Relaxed structures from a DFT study of an adlayer of vtms on Al-terminated θ-CuAl2(001)

They can include metastable forms and reference structures, such as a clean host or a free molecule. Learned potentials proposed many of the starting structures, and made any amorphous part.

A slab (Al80C20Cu30H48Si4), relaxed in rev-vdW-DF2 with the first 60 atoms held:
182
Lattice="13.5152 0 0 0 13.5152 0 0 0 27.5" pbc="T T F"
Al 2.275 0.068 6
Al 5.474 0.428 6
Al 13.447 2.275 6
Al 3.131 2.635 6
Al 7.681 2.771 6
Al 10.88 3.131 6
Al 5.338 4.978 6
Al 8.537 5.338 6
Al 13.087 5.474 6
Al 2.771 5.834 6
Al 10.744 7.681 6
Al 0.428 8.041 6
Al 4.978 8.177 6
Al 8.177 8.537 6
Al 2.635 10.384 6
Al 5.834 10.744 6
Al 10.384 10.88 6
Al 0.068 11.24 6
Al 8.041 13.087 6
Al 11.24 13.447 6
Cu 0 0 7.218
Cu 9.461 1.352 7.218
Cu 5.406 2.703 7.218
Cu 1.352 4.055 7.218
Cu 10.812 5.406 7.218
Cu 6.758 6.758 7.218
Cu 2.703 8.109 7.218
Cu 12.164 9.461 7.218
Cu 8.109 10.812 7.218
Cu 4.055 12.164 7.218
Al 3.987 0.924 8.435
Al 7.186 1.284 8.435
Al 11.736 1.419 8.435
Al 1.419 1.779 8.435
Al 9.393 3.627 8.435
Al 12.591 3.987 8.435
Al 3.627 4.122 8.435
Al 6.826 4.482 8.435
Al 1.284 6.33 8.435
Al 4.482 6.69 8.435
Al 9.033 6.826 8.435
Al 12.232 7.186 8.435
Al 6.69 9.033 8.435
Al 9.889 9.393 8.435
Al 0.924 9.529 8.435
Al 4.122 9.889 8.435
Al 12.096 11.736 8.435
Al 1.779 12.096 8.435
Al 6.33 12.232 8.435
Al 9.529 12.591 8.435
Cu 0 0 9.653
Cu 9.461 1.352 9.653
Cu 5.406 2.703 9.653
Cu 1.352 4.055 9.653
Cu 10.812 5.406 9.653
Cu 6.758 6.758 9.653
Cu 2.703 8.109 9.653
Cu 12.164 9.461 9.653
Cu 8.109 10.812 9.653
Cu 4.055 12.164 9.653
Al 2.266 0.068 10.802
Al 5.534 0.406 10.767
Al 13.399 2.312 10.817
Al 3.126 2.623 10.784
Al 7.695 2.802 10.773
Al 10.905 3.132 10.843
Al 8.535 5.338 10.809
Al 13.085 5.482 10.819
Al 2.821 5.831 10.848
Al 10.72 7.693 10.779
Al 0.419 8.049 10.79
Al 4.97 8.13 10.825
Al 8.187 8.525 10.788
Al 5.828 10.687 10.785
Al 8.081 13.083 10.819
Al 5.299 4.989 10.873
Al 2.567 10.404 10.861
Al 10.397 10.939 10.864
Al 0.083 11.262 10.9
Al 11.231 13.456 10.879
Cu 0 0.05 12.113
Cu 9.458 1.358 12.101
Cu 5.401 2.723 12.088
Cu 1.339 4.116 12.111
Cu 10.84 5.402 12.139
Cu 6.719 6.729 12.13
Cu 2.731 8.137 12.099
Cu 12.158 9.523 12.111
Cu 8.13 10.844 12.143
Cu 4.016 12.161 12.126
Al 1.515 1.833 12.996
Al 1.213 6.468 13.002
Al 9.833 9.258 13.031
Al 4.268 9.898 13.014
Al 6.284 12.316 13.032
Al 4.015 0.96 13.056
Al 7.149 1.353 13.07
Al 11.762 1.551 13.065
Al 9.343 3.649 13.06
Al 6.908 4.452 13.059
Al 9.008 6.796 13.105
Al 12.186 7.296 13.092
Al 6.766 9.02 13.097
Al 12.003 11.83 13.084
Al 3.56 3.983 13.181
Al 0.884 9.447 13.183
Al 4.641 7.17 13.445
Al 1.921 12.61 13.4
Al 12.782 4.598 13.472
Al 8.939 12.821 13.46
C 11.889 2.297 14.949
C 11.174 11.818 14.936
C 3.998 4.723 14.997
C 1.394 10.21 14.987
H 10.913 10.752 15.101
C 1.405 11.754 15.127
H 10.838 2.498 15.243
C 12.762 3.555 15.175
C 4.072 6.267 15.151
H 2.405 9.794 15.177
H 0.361 12.11 15.217
C 9.944 12.724 15.173
H 10.284 0.257 15.288
H 0.312 3.252 15.264
H 4.972 4.258 15.255
H 3.041 6.666 15.271
H 12.223 1.46 15.595
H 3.27 4.294 15.714
H 0.736 9.746 15.749
H 11.972 12.035 15.673
H 10.668 6.114 15.829
H 7.302 7.076 15.785
H 7.265 10.786 15.817
H 4.491 13.075 15.8
H 2.069 1.348 16.119
H 7.035 0.338 16.299
H 7.055 5.383 16.277
H 0.175 6.576 16.255
H 5.152 9.213 16.259
H 8.706 9.882 16.342
H 4.483 11.358 16.27
H 9.877 4.62 16.378
C 10.677 5.341 16.616
C 6.843 6.43 16.553
C 8.04 10.724 16.599
C 4.121 12.358 16.554
Si 4.995 6.764 16.723
Si 8.99 12.347 16.749
Si 2.241 12.421 16.681
Si 12.362 4.504 16.752
C 1.713 0.7 16.938
H 0.615 0.79 16.986
C 0.181 5.806 17.045
C 7.795 0.249 17.093
H 1.182 5.345 17.056
C 4.724 8.595 17.064
H 3.65 8.828 17.136
H 8.335 1.209 17.151
H 7.363 6.629 17.504
H 7.536 10.471 17.546
H 4.59 12.619 17.516
H 10.405 5.83 17.565
H 2.122 1.099 17.88
H 7.264 0.105 18.047
H 4.478 4.688 18.039
H 0.037 6.316 18.011
H 5.199 8.904 18.009
H 10.915 11.378 18.035
H 11.572 2.522 18.068
H 1.967 10.355 18.086
C 12.319 3.317 18.218
C 4.338 5.77 18.185
C 1.679 11.414 18.174
C 10.207 12.209 18.185
H 3.263 5.953 18.339
H 0.583 11.455 18.284
H 10.796 13.134 18.294
H 13.297 2.834 18.367
H 12.059 3.847 19.148
H 4.862 6.052 19.111
H 2.124 11.805 19.103
H 9.683 12.032 19.137

A slab (Al80C20Cu30H48Si4), relaxed in rev-vdW-DF2 with the first 60 atoms held:
182
Lattice="13.5152 0 0 0 13.5152 0 0 0 27.5" pbc="T T F"
Al 2.275 0.068 6
Al 5.474 0.428 6
Al 13.447 2.275 6
Al 3.131 2.635 6
Al 7.681 2.771 6
Al 10.88 3.131 6
Al 5.338 4.978 6
Al 8.537 5.338 6
Al 13.087 5.474 6
Al 2.771 5.834 6
Al 10.744 7.681 6
Al 0.428 8.041 6
Al 4.978 8.177 6
Al 8.177 8.537 6
Al 2.635 10.384 6
Al 5.834 10.744 6
Al 10.384 10.88 6
Al 0.068 11.24 6
Al 8.041 13.087 6
Al 11.24 13.447 6
Cu 0 0 7.218
Cu 9.461 1.352 7.218
Cu 5.406 2.703 7.218
Cu 1.352 4.055 7.218
Cu 10.812 5.406 7.218
Cu 6.758 6.758 7.218
Cu 2.703 8.109 7.218
Cu 12.164 9.461 7.218
Cu 8.109 10.812 7.218
Cu 4.055 12.164 7.218
Al 3.987 0.924 8.435
Al 7.186 1.284 8.435
Al 11.736 1.419 8.435
Al 1.419 1.779 8.435
Al 9.393 3.627 8.435
Al 12.591 3.987 8.435
Al 3.627 4.122 8.435
Al 6.826 4.482 8.435
Al 1.284 6.33 8.435
Al 4.482 6.69 8.435
Al 9.033 6.826 8.435
Al 12.232 7.186 8.435
Al 6.69 9.033 8.435
Al 9.889 9.393 8.435
Al 0.924 9.529 8.435
Al 4.122 9.889 8.435
Al 12.096 11.736 8.435
Al 1.779 12.096 8.435
Al 6.33 12.232 8.435
Al 9.529 12.591 8.435
Cu 0 0 9.653
Cu 9.461 1.352 9.653
Cu 5.406 2.703 9.653
Cu 1.352 4.055 9.653
Cu 10.812 5.406 9.653
Cu 6.758 6.758 9.653
Cu 2.703 8.109 9.653
Cu 12.164 9.461 9.653
Cu 8.109 10.812 9.653
Cu 4.055 12.164 9.653
Al 2.266 0.068 10.802
Al 5.534 0.406 10.767
Al 13.399 2.312 10.817
Al 3.126 2.623 10.784
Al 7.695 2.803 10.773
Al 10.905 3.132 10.843
Al 8.535 5.338 10.809
Al 13.085 5.482 10.819
Al 2.821 5.831 10.847
Al 10.72 7.693 10.779
Al 0.419 8.049 10.79
Al 4.97 8.13 10.825
Al 8.187 8.525 10.788
Al 5.828 10.687 10.785
Al 8.081 13.083 10.82
Al 5.299 4.989 10.873
Al 2.567 10.405 10.86
Al 10.397 10.939 10.864
Al 0.084 11.262 10.899
Al 11.232 13.456 10.879
Cu 0 0.05 12.113
Cu 9.458 1.358 12.101
Cu 5.402 2.723 12.088
Cu 1.339 4.116 12.11
Cu 10.84 5.402 12.139
Cu 6.719 6.729 12.13
Cu 2.731 8.137 12.099
Cu 12.158 9.523 12.111
Cu 8.13 10.844 12.143
Cu 4.016 12.162 12.126
Al 1.515 1.834 12.996
Al 1.213 6.469 13.002
Al 9.833 9.258 13.031
Al 4.268 9.898 13.013
Al 6.284 12.316 13.032
Al 4.016 0.961 13.056
Al 7.149 1.353 13.07
Al 11.762 1.551 13.065
Al 9.343 3.649 13.06
Al 6.908 4.452 13.059
Al 9.009 6.797 13.105
Al 12.186 7.297 13.092
Al 6.767 9.021 13.097
Al 12.005 11.83 13.083
Al 3.561 3.986 13.18
Al 0.884 9.449 13.181
Al 4.642 7.171 13.446
Al 1.922 12.612 13.401
Al 12.783 4.599 13.471
Al 8.94 12.82 13.46
C 11.891 2.297 14.949
C 11.176 11.818 14.935
C 3.996 4.725 14.996
C 1.395 10.211 14.986
H 10.915 10.752 15.101
C 1.408 11.755 15.128
H 10.84 2.497 15.244
C 12.763 3.557 15.175
C 4.072 6.269 15.152
H 2.406 9.794 15.175
H 0.364 12.111 15.221
C 9.947 12.724 15.172
H 10.286 0.257 15.286
H 0.313 3.254 15.263
H 4.968 4.259 15.256
H 3.042 6.67 15.271
H 12.227 1.46 15.594
H 3.266 4.297 15.711
H 0.737 9.747 15.747
H 11.974 12.036 15.672
H 10.657 6.104 15.831
H 7.307 7.053 15.791
H 7.275 10.779 15.821
H 4.497 13.074 15.8
H 2.079 1.346 16.121
H 0.159 6.587 16.249
H 7.033 0.33 16.296
H 7.045 5.364 16.286
H 5.177 9.209 16.256
H 8.719 9.881 16.35
H 4.486 11.354 16.256
H 9.876 4.606 16.385
C 4.127 12.352 16.549
C 10.673 5.332 16.619
C 6.841 6.413 16.559
C 8.05 10.721 16.604
Si 4.995 6.763 16.724
Si 8.994 12.348 16.75
Si 2.248 12.418 16.681
Si 12.363 4.505 16.752
C 1.723 0.699 16.94
H 0.626 0.791 16.991
H 1.179 5.363 17.043
C 0.174 5.817 17.038
C 7.793 0.247 17.089
H 8.33 1.209 17.143
C 4.74 8.597 17.06
H 3.667 8.84 17.128
H 7.36 6.61 17.512
H 4.599 12.604 17.513
H 10.4 5.821 17.569
H 7.547 10.469 17.552
H 2.135 1.096 17.882
H 7.264 0.105 18.045
H 4.455 4.694 18.043
H 0.032 6.325 18.005
H 5.214 8.904 18.007
H 10.923 11.391 18.038
H 11.591 2.521 18.074
H 1.972 10.352 18.084
C 12.334 3.321 18.22
C 4.326 5.778 18.187
C 1.687 11.411 18.174
C 10.212 12.219 18.186
H 3.252 5.972 18.338
H 0.591 11.455 18.286
H 10.797 13.147 18.291
H 13.316 2.845 18.365
H 4.851 6.057 19.114
H 2.135 11.8 19.102
H 9.689 12.043 19.139
H 12.074 3.851 19.15

A slab (Al80C20Cu30H48Si4), relaxed in rev-vdW-DF2 with the first 60 atoms held:
182
Lattice="13.5152 0 0 0 13.5152 0 0 0 27.5" pbc="T T F"
Al 2.275 0.068 6
Al 5.474 0.428 6
Al 13.447 2.275 6
Al 3.131 2.635 6
Al 7.681 2.771 6
Al 10.88 3.131 6
Al 5.338 4.978 6
Al 8.537 5.338 6
Al 13.087 5.474 6
Al 2.771 5.834 6
Al 10.744 7.681 6
Al 0.428 8.041 6
Al 4.978 8.177 6
Al 8.177 8.537 6
Al 2.635 10.384 6
Al 5.834 10.744 6
Al 10.384 10.88 6
Al 0.068 11.24 6
Al 8.041 13.087 6
Al 11.24 13.447 6
Cu 0 0 7.218
Cu 9.461 1.352 7.218
Cu 5.406 2.703 7.218
Cu 1.352 4.055 7.218
Cu 10.812 5.406 7.218
Cu 6.758 6.758 7.218
Cu 2.703 8.109 7.218
Cu 12.164 9.461 7.218
Cu 8.109 10.812 7.218
Cu 4.055 12.164 7.218
Al 3.987 0.924 8.435
Al 7.186 1.284 8.435
Al 11.736 1.419 8.435
Al 1.419 1.779 8.435
Al 9.393 3.627 8.435
Al 12.591 3.987 8.435
Al 3.627 4.122 8.435
Al 6.826 4.482 8.435
Al 1.284 6.33 8.435
Al 4.482 6.69 8.435
Al 9.033 6.826 8.435
Al 12.232 7.186 8.435
Al 6.69 9.033 8.435
Al 9.889 9.393 8.435
Al 0.924 9.529 8.435
Al 4.122 9.889 8.435
Al 12.096 11.736 8.435
Al 1.779 12.096 8.435
Al 6.33 12.232 8.435
Al 9.529 12.591 8.435
Cu 0 0 9.653
Cu 9.461 1.352 9.653
Cu 5.406 2.703 9.653
Cu 1.352 4.055 9.653
Cu 10.812 5.406 9.653
Cu 6.758 6.758 9.653
Cu 2.703 8.109 9.653
Cu 12.164 9.461 9.653
Cu 8.109 10.812 9.653
Cu 4.055 12.164 9.653
Al 5.256 4.996 10.725
Al 2.289 0.1 10.797
Al 3.132 2.674 10.842
Al 7.667 2.79 10.799
Al 8.542 5.347 10.816
Al 13.088 5.441 10.809
Al 0.43 7.979 10.776
Al 4.965 8.196 10.82
Al 2.627 10.382 10.793
Al 5.838 10.768 10.813
Al 10.4 10.873 10.789
Al 0.103 11.217 10.78
Al 11.237 13.453 10.81
Al 5.508 0.431 10.885
Al 13.393 2.29 10.858
Al 10.909 3.114 10.879
Al 2.716 5.818 10.878
Al 10.748 7.66 10.937
Al 8.252 8.511 10.863
Al 7.979 13.096 10.856
Cu 9.434 1.329 12.127
Cu 5.347 2.731 12.116
Cu 1.36 4.047 12.086
Cu 6.753 6.772 12.091
Cu 12.202 9.396 12.109
Cu 8.104 10.778 12.111
Cu 4.076 12.181 12.127
Cu 13.495 13.509 12.128
Cu 10.803 5.4 12.172
Cu 2.687 8.039 12.159
Al 1.452 1.747 13.026
Al 9.243 3.641 13.024
Al 4.457 6.449 12.975
Al 12.574 7.063 13.021
Al 6.557 9.04 13.003
Al 9.604 12.505 12.997
Al 3.895 0.93 13.055
Al 6.703 4.513 13.082
Al 0.955 9.521 13.099
Al 4.062 9.881 13.083
Al 12.126 11.655 13.063
Al 1.769 12.027 13.06
Al 7.221 1.544 13.239
Al 12.679 4.135 13.22
Al 9.988 9.584 13.226
Al 11.574 0.933 13.395
Al 8.857 6.415 13.395
Al 6.193 11.816 13.386
Al 3.492 3.834 13.487
Al 1.564 6.152 13.558
C 6.758 0.735 15.019
C 12.665 3.116 14.972
C 9.861 8.674 15.013
C 11.683 1.931 15.123
H 0.196 2.758 15.087
C 8.855 7.499 15.095
H 7.82 7.908 15.091
C 6.779 12.702 15.096
H 10.646 2.321 15.23
H 10.891 8.326 15.229
H 7.836 12.361 15.163
H 5.748 1.127 15.257
C 3.077 4.312 15.419
C 1.981 5.407 15.412
H 1.002 4.922 15.6
H 3.602 8.396 15.643
H 0.139 12.765 15.729
H 7.431 1.175 15.782
H 12.529 3.853 15.785
H 9.636 9.445 15.776
H 3.671 11.506 15.776
H 10.367 4.582 15.924
H 4.027 4.676 15.852
H 0.602 8.453 15.891
H 2.772 3.432 16.013
H 7.345 4.707 16.107
H 6.108 9.593 16.133
H 10.623 12.387 16.121
H 11.402 5.975 16.309
H 4.612 7.111 16.346
H 3.75 13.192 16.335
H 0.975 0.69 16.354
C 3.716 7.73 16.517
C 0.14 13.51 16.543
C 10.513 5.41 16.636
C 4.081 12.164 16.56
Si 12.004 0.898 16.671
Si 8.989 6.51 16.701
Si 5.961 12.044 16.669
Si 2.166 6.688 16.774
C 0.679 7.854 16.815
H 9.628 0.142 16.874
C 7.456 5.434 16.93
H 13.247 7.302 16.932
H 7.589 10.181 16.933
C 6.489 10.255 16.927
C 10.612 13.161 16.906
H 6.541 6.047 16.966
H 3.915 8.367 17.394
H 3.616 11.871 17.515
H 0.364 12.975 17.48
H 10.737 4.97 17.621
H 0.761 8.559 17.658
H 7.512 4.863 17.871
H 6.122 9.862 17.889
H 10.699 12.651 17.879
H 6.245 0.599 18.063
H 12.845 2.794 18.084
H 10.04 8.311 18.093
C 12.063 2.025 18.183
C 9.156 7.66 18.185
C 6.531 13.055 18.155
H 11.102 2.54 18.331
H 8.272 8.304 18.303
H 7.625 13.009 18.273
C 2.286 5.818 18.444
H 3.152 5.138 18.477
H 1.383 5.217 18.637
H 12.279 1.445 19.093
H 9.271 7.071 19.108
H 6.078 12.667 19.081
H 2.393 6.541 19.268

A slab (Al80C20Cu30H48Si4), relaxed in rev-vdW-DF2 with the first 60 atoms held:
182
Lattice="13.5152 0 0 0 13.5152 0 0 0 27.5" pbc="T T F"
Al 2.275 0.068 6
Al 5.474 0.428 6
Al 13.447 2.275 6
Al 3.131 2.635 6
Al 7.681 2.771 6
Al 10.88 3.131 6
Al 5.338 4.978 6
Al 8.537 5.338 6
Al 13.087 5.474 6
Al 2.771 5.834 6
Al 10.744 7.681 6
Al 0.428 8.041 6
Al 4.978 8.177 6
Al 8.177 8.537 6
Al 2.635 10.384 6
Al 5.834 10.744 6
Al 10.384 10.88 6
Al 0.068 11.24 6
Al 8.041 13.087 6
Al 11.24 13.447 6
Cu 0 0 7.218
Cu 9.461 1.352 7.218
Cu 5.406 2.703 7.218
Cu 1.352 4.055 7.218
Cu 10.812 5.406 7.218
Cu 6.758 6.758 7.218
Cu 2.703 8.109 7.218
Cu 12.164 9.461 7.218
Cu 8.109 10.812 7.218
Cu 4.055 12.164 7.218
Al 3.987 0.924 8.435
Al 7.186 1.284 8.435
Al 11.736 1.419 8.435
Al 1.419 1.779 8.435
Al 9.393 3.627 8.435
Al 12.591 3.987 8.435
Al 3.627 4.122 8.435
Al 6.826 4.482 8.435
Al 1.284 6.33 8.435
Al 4.482 6.69 8.435
Al 9.033 6.826 8.435
Al 12.232 7.186 8.435
Al 6.69 9.033 8.435
Al 9.889 9.393 8.435
Al 0.924 9.529 8.435
Al 4.122 9.889 8.435
Al 12.096 11.736 8.435
Al 1.779 12.096 8.435
Al 6.33 12.232 8.435
Al 9.529 12.591 8.435
Cu 0 0 9.653
Cu 9.461 1.352 9.653
Cu 5.406 2.703 9.653
Cu 1.352 4.055 9.653
Cu 10.812 5.406 9.653
Cu 6.758 6.758 9.653
Cu 2.703 8.109 9.653
Cu 12.164 9.461 9.653
Cu 8.109 10.812 9.653
Cu 4.055 12.164 9.653
Al 2.286 0.102 10.807
Al 3.144 2.66 10.797
Al 7.688 2.782 10.772
Al 5.28 4.999 10.834
Al 8.541 5.355 10.813
Al 13.079 5.44 10.812
Al 2.813 5.828 10.841
Al 0.411 7.996 10.792
Al 4.965 8.167 10.818
Al 2.606 10.398 10.784
Al 5.829 10.75 10.814
Al 10.39 10.882 10.795
Al 0.087 11.235 10.786
Al 11.245 13.453 10.815
Al 5.526 0.416 10.852
Al 13.412 2.295 10.868
Al 10.931 3.101 10.855
Al 10.696 7.682 10.876
Al 8.218 8.509 10.866
Al 7.989 13.09 10.853
Cu 13.504 0.019 12.139
Cu 9.453 1.311 12.109
Cu 5.406 2.705 12.07
Cu 1.395 4.06 12.097
Cu 6.717 6.749 12.121
Cu 2.682 8.105 12.115
Cu 12.149 9.427 12.1
Cu 8.085 10.793 12.106
Cu 4.075 12.187 12.132
Cu 10.802 5.388 12.153
Al 3.941 0.937 13.041
Al 1.485 1.752 13.036
Al 9.341 3.598 13.022
Al 6.862 4.449 12.999
Al 1.241 6.333 13.039
Al 6.569 9.049 13.016
Al 9.609 12.51 13.003
Al 12.309 7.148 13.052
Al 0.905 9.567 13.071
Al 4.075 9.904 13.07
Al 12.123 11.682 13.081
Al 1.763 12.037 13.071
Al 12.708 4.212 13.248
Al 9.93 9.568 13.206
Al 7.279 1.598 13.255
Al 3.531 3.755 13.318
Al 11.588 0.99 13.382
Al 8.876 6.4 13.395
Al 4.5 6.98 13.35
Al 6.22 11.9 13.359
C 6.815 0.796 15.03
C 12.68 3.198 14.993
C 9.762 8.716 15.021
C 11.673 2.026 15.099
H 0.203 2.822 15.109
C 4.096 4.53 15.083
C 4.358 6.074 15.148
C 8.884 7.436 15.122
H 7.869 12.405 15.145
C 6.816 12.76 15.087
H 10.64 2.438 15.178
H 7.814 7.738 15.171
H 5.809 1.196 15.275
H 10.806 8.493 15.315
H 5.011 3.968 15.352
H 5.401 6.233 15.501
H 2.443 8.991 15.625
H 9.41 9.495 15.726
H 3.684 11.718 15.731
H 7.492 1.218 15.799
H 12.548 3.918 15.82
H 3.336 4.212 15.82
H 0.972 6.363 15.778
H 0.115 12.904 15.825
H 11.447 5.715 15.882
H 8.602 4.13 16.055
H 6.295 9.69 16.067
H 10.587 12.47 16.096
H 4.107 9.211 16.22
C 3.149 8.71 16.425
H 3.845 13.367 16.375
H 0.901 0.828 16.512
Si 3.334 6.84 16.549
C 4.12 12.313 16.55
C 0.062 0.125 16.645
H 7.175 5.024 16.625
Si 11.913 1.012 16.675
C 1.589 6.127 16.663
Si 9.221 6.484 16.719
Si 5.993 12.121 16.664
H 9.539 0.229 16.765
C 8.253 4.863 16.799
H 1.565 5.035 16.802
C 11.067 6.123 16.833
C 6.506 10.328 16.941
C 10.525 13.262 16.861
H 11.644 7.034 17.056
H 7.59 10.28 17.13
H 2.756 9.122 17.369
H 1.079 6.579 17.53
H 3.633 11.997 17.486
H 11.284 5.389 17.625
H 0.234 13.099 17.589
H 8.361 4.408 17.798
H 5.997 9.886 17.813
H 10.566 12.778 17.85
H 6.313 0.667 18.066
H 12.659 2.924 18.124
C 11.859 2.169 18.164
H 10.896 2.703 18.209
H 4.408 5.345 18.25
C 4.235 6.429 18.157
H 5.218 6.926 18.191
C 8.725 7.522 18.213
H 7.642 7.722 18.224
H 9.244 8.493 18.221
C 6.58 13.118 18.154
H 7.672 13.053 18.276
H 3.662 6.756 19.038
H 11.976 1.608 19.104
H 8.98 6.999 19.148
H 6.117 12.733 19.076

A slab (Al80C25Cu30H60Si5), relaxed in rev-vdW-DF2 with the first 60 atoms held:
200
Lattice="13.5152 0 0 0 13.5152 0 0 0 27.5" pbc="T T F"
Al 2.275 0.068 6
Al 5.474 0.428 6
Al 13.447 2.275 6
Al 3.131 2.635 6
Al 7.681 2.771 6
Al 10.88 3.131 6
Al 5.338 4.978 6
Al 8.537 5.338 6
Al 13.087 5.474 6
Al 2.771 5.834 6
Al 10.744 7.681 6
Al 0.428 8.041 6
Al 4.978 8.177 6
Al 8.177 8.537 6
Al 2.635 10.384 6
Al 5.834 10.744 6
Al 10.384 10.88 6
Al 0.068 11.24 6
Al 8.041 13.087 6
Al 11.24 13.447 6
Cu 0 0 7.218
Cu 9.461 1.352 7.218
Cu 5.406 2.703 7.218
Cu 1.352 4.055 7.218
Cu 10.812 5.406 7.218
Cu 6.758 6.758 7.218
Cu 2.703 8.109 7.218
Cu 12.164 9.461 7.218
Cu 8.109 10.812 7.218
Cu 4.055 12.164 7.218
Al 3.987 0.924 8.435
Al 7.186 1.284 8.435
Al 11.736 1.419 8.435
Al 1.419 1.779 8.435
Al 9.393 3.627 8.435
Al 12.591 3.987 8.435
Al 3.627 4.122 8.435
Al 6.826 4.482 8.435
Al 1.284 6.33 8.435
Al 4.482 6.69 8.435
Al 9.033 6.826 8.435
Al 12.232 7.186 8.435
Al 6.69 9.033 8.435
Al 9.889 9.393 8.435
Al 0.924 9.529 8.435
Al 4.122 9.889 8.435
Al 12.096 11.736 8.435
Al 1.779 12.096 8.435
Al 6.33 12.232 8.435
Al 9.529 12.591 8.435
Cu 0 0 9.653
Cu 9.461 1.352 9.653
Cu 5.406 2.703 9.653
Cu 1.352 4.055 9.653
Cu 10.812 5.406 9.653
Cu 6.758 6.758 9.653
Cu 2.703 8.109 9.653
Cu 12.164 9.461 9.653
Cu 8.109 10.812 9.653
Cu 4.055 12.164 9.653
Al 2.278 0.121 10.825
Al 5.473 0.433 10.794
Al 13.447 2.272 10.816
Al 3.109 2.6 10.843
Al 7.684 2.824 10.825
Al 10.878 3.137 10.794
Al 5.337 4.976 10.815
Al 8.515 5.303 10.843
Al 13.09 5.527 10.825
Al 2.769 5.84 10.795
Al 10.743 7.679 10.814
Al 0.406 8.005 10.843
Al 4.981 8.23 10.825
Al 8.174 8.543 10.795
Al 2.634 10.381 10.815
Al 5.813 10.709 10.843
Al 10.387 10.933 10.825
Al 0.066 11.246 10.794
Al 8.041 13.084 10.816
Al 11.218 13.412 10.843
Cu 9.418 1.337 12.079
Cu 1.308 4.04 12.079
Cu 6.714 6.744 12.079
Cu 12.12 9.446 12.079
Cu 4.012 12.149 12.079
Cu 13.484 0.059 12.152
Cu 5.375 2.762 12.151
Cu 10.78 5.464 12.151
Cu 2.671 8.167 12.151
Cu 8.078 10.871 12.152
Al 7.089 1.28 13.007
Al 11.652 1.506 13.037
Al 12.495 3.983 13.007
Al 3.542 4.209 13.036
Al 4.385 6.686 13.007
Al 8.948 6.912 13.036
Al 9.792 9.388 13.006
Al 0.839 9.615 13.036
Al 1.683 12.091 13.006
Al 6.246 12.318 13.036
Al 4.011 0.9 13.105
Al 9.415 3.604 13.106
Al 1.306 6.307 13.107
Al 6.714 9.01 13.108
Al 12.12 11.713 13.105
Al 0.848 2.011 13.473
Al 6.253 4.714 13.471
Al 11.659 7.416 13.47
Al 3.551 10.119 13.47
Al 8.957 12.823 13.473
C 3.078 0.895 14.893
C 8.482 3.599 14.894
C 0.372 6.302 14.895
C 5.781 9.007 14.897
C 11.189 11.708 14.895
H 8.062 2.575 14.992
H 13.469 5.278 14.993
H 5.365 7.982 14.998
H 10.769 10.684 14.994
H 2.658 13.386 14.992
C 1.966 1.939 15.142
C 7.368 4.642 15.141
C 12.772 7.344 15.141
C 4.664 10.048 15.142
C 10.076 12.751 15.142
H 10.516 0.259 15.166
H 2.407 2.962 15.166
H 7.807 5.665 15.168
H 13.211 8.367 15.168
H 5.102 11.072 15.169
H 3.87 0.944 15.665
H 9.273 3.649 15.666
H 1.163 6.353 15.668
H 6.573 9.063 15.669
H 11.982 11.759 15.666
H 5.867 2.089 16.041
H 11.274 4.786 16.048
H 3.162 7.491 16.052
H 8.564 10.199 16.074
H 0.456 12.906 16.052
H 9.836 5.808 16.247
H 1.725 8.518 16.241
H 7.136 11.243 16.235
H 12.54 0.422 16.253
H 4.43 3.109 16.255
H 9.952 8.612 16.342
H 1.849 11.324 16.349
H 7.283 0.542 16.372
H 12.681 3.232 16.37
H 4.551 5.914 16.353
C 0.003 0.164 16.689
C 5.412 2.856 16.685
C 10.815 5.557 16.684
C 2.702 8.265 16.683
C 8.106 10.986 16.692
Si 1.079 1.704 16.789
Si 6.476 4.404 16.786
Si 11.877 7.107 16.784
Si 3.77 9.811 16.785
Si 9.189 12.52 16.79
C 8.073 0.474 17.136
H 8.63 1.424 17.131
C 13.471 3.169 17.135
H 0.507 4.121 17.131
C 5.337 5.859 17.123
H 5.878 6.817 17.123
C 10.734 8.559 17.117
H 11.273 9.518 17.12
C 2.633 11.267 17.12
H 3.176 12.225 17.121
H 5.24 2.404 17.673
H 10.637 5.11 17.674
H 2.517 7.822 17.674
H 7.905 10.555 17.685
H 13.338 13.233 17.679
H 7.578 0.38 18.116
H 3.068 0.796 18.058
H 12.976 3.071 18.115
H 8.466 3.515 18.065
H 4.836 5.755 18.1
H 0.35 6.22 18.068
H 10.228 8.454 18.09
H 5.755 8.914 18.066
H 2.131 11.165 18.096
H 11.175 11.603 18.058
C 2.299 1.565 18.221
C 7.693 4.281 18.222
C 13.092 6.986 18.223
C 4.984 9.682 18.223
C 10.409 12.374 18.222
H 2.813 2.524 18.39
H 8.2 5.244 18.387
H 0.085 7.949 18.386
H 5.494 10.643 18.39
H 10.926 13.331 18.392
H 1.759 1.306 19.146
H 7.152 4.024 19.147
H 12.55 6.731 19.148
H 4.441 9.426 19.147
H 9.868 12.116 19.147
